Relaxed crystal structures

LaZn2In2 (I4/mmm), relaxed in r2SCAN:
{"group": "I4/mmm", "cell": {"a": 4.441, "c": 11.434}, "sites": [["La", "2a", 0, 0, 0], ["Zn", "4e", 0, 0, 0.3952], ["In", "4d", 0, 0.5, 0.25]]}

LaZn2Tl2 (I4/mmm), relaxed in r2SCAN:
{"group": "I4/mmm", "cell": {"a": 4.595, "c": 11.221}, "sites": [["La", "2a", 0, 0, 0], ["Zn", "4e", 0, 0, 0.3942], ["Tl", "4d", 0, 0.5, 0.25]]}

LaCd2Zn2 (I4/mmm), relaxed in r2SCAN:
{"group": "I4/mmm", "cell": {"a": 4.452, "c": 11.23}, "sites": [["La", "2a", 0, 0, 0], ["Zn", "4e", 0, 0, 0.3914], ["Cd", "4d", 0, 0.5, 0.25]]}

LaZnIn3 (I4mm), relaxed in r2SCAN:
{"group": "I4mm", "cell": {"a": 4.645, "c": 11.577}, "sites": [["La", "2a", 0, 0, 0], ["Zn", "2a", 0, 0, 0.6171], ["In", "2a", 0, 0, 0.3969], ["In", "4b", 0, 0.5, 0.2405]]}

LaZn2In4 (Cmmm), relaxed in PBEsol:
{"group": "Cmmm", "cell": {"a": 4.516, "b": 15.771, "c": 4.5}, "sites": [["La", "2a", 0, 0, 0], ["Zn", "4j", 0, 0.4251, 0.5], ["In", "4j", 0, 0.1746, 0.5], ["In", "4i", 0, 0.3237, 0]]}

LaZn2Sn2 (I4/mmm), relaxed in PBEsol:
{"group": "I4/mmm", "cell": {"a": 4.637, "c": 10.6}, "sites": [["La", "2a", 0, 0, 0], ["Zn", "4e", 0, 0, 0.3891], ["Sn", "4d", 0, 0.5, 0.25]]}

LaMg3Zn2 (P6/mmm), relaxed in PBEsol:
{"group": "P6/mmm", "cell": {"a": 5.799, "c": 4.516}, "sites": [["La", "1a", 0, 0, 0], ["Zn", "2c", "1/3", "2/3", 0], ["Mg", "3g", 0.5, 0, 0.5]]}

LaMg2Zn2 (I4/mmm), relaxed in PBEsol:
{"group": "I4/mmm", "cell": {"a": 4.324, "c": 11.939}, "sites": [["La", "2a", 0, 0, 0], ["Zn", "4e", 0, 0, 0.3967], ["Mg", "4d", 0, 0.5, 0.25]]}

LaZnIn2Al (I4mm), relaxed in r2SCAN:
{"group": "I4mm", "cell": {"a": 4.545, "c": 11.271}, "sites": [["La", "2a", 0, 0, 0], ["Zn", "2a", 0, 0, 0.6088], ["Al", "2a", 0, 0, 0.3943], ["In", "4b", 0, 0.5, 0.2469]]}

LaHg2Zn2 (I4/mmm), relaxed in PBEsol:
{"group": "I4/mmm", "cell": {"a": 4.488, "c": 10.679}, "sites": [["La", "2a", 0, 0, 0], ["Zn", "4e", 0, 0, 0.3887], ["Hg", "4d", 0, 0.5, 0.25]]}

LaZn2Sn2 (I4/mmm), relaxed in r2SCAN:
{"group": "I4/mmm", "cell": {"a": 4.693, "c": 10.689}, "sites": [["La", "2a", 0, 0, 0], ["Zn", "4e", 0, 0, 0.389], ["Sn", "4d", 0, 0.5, 0.25]]}
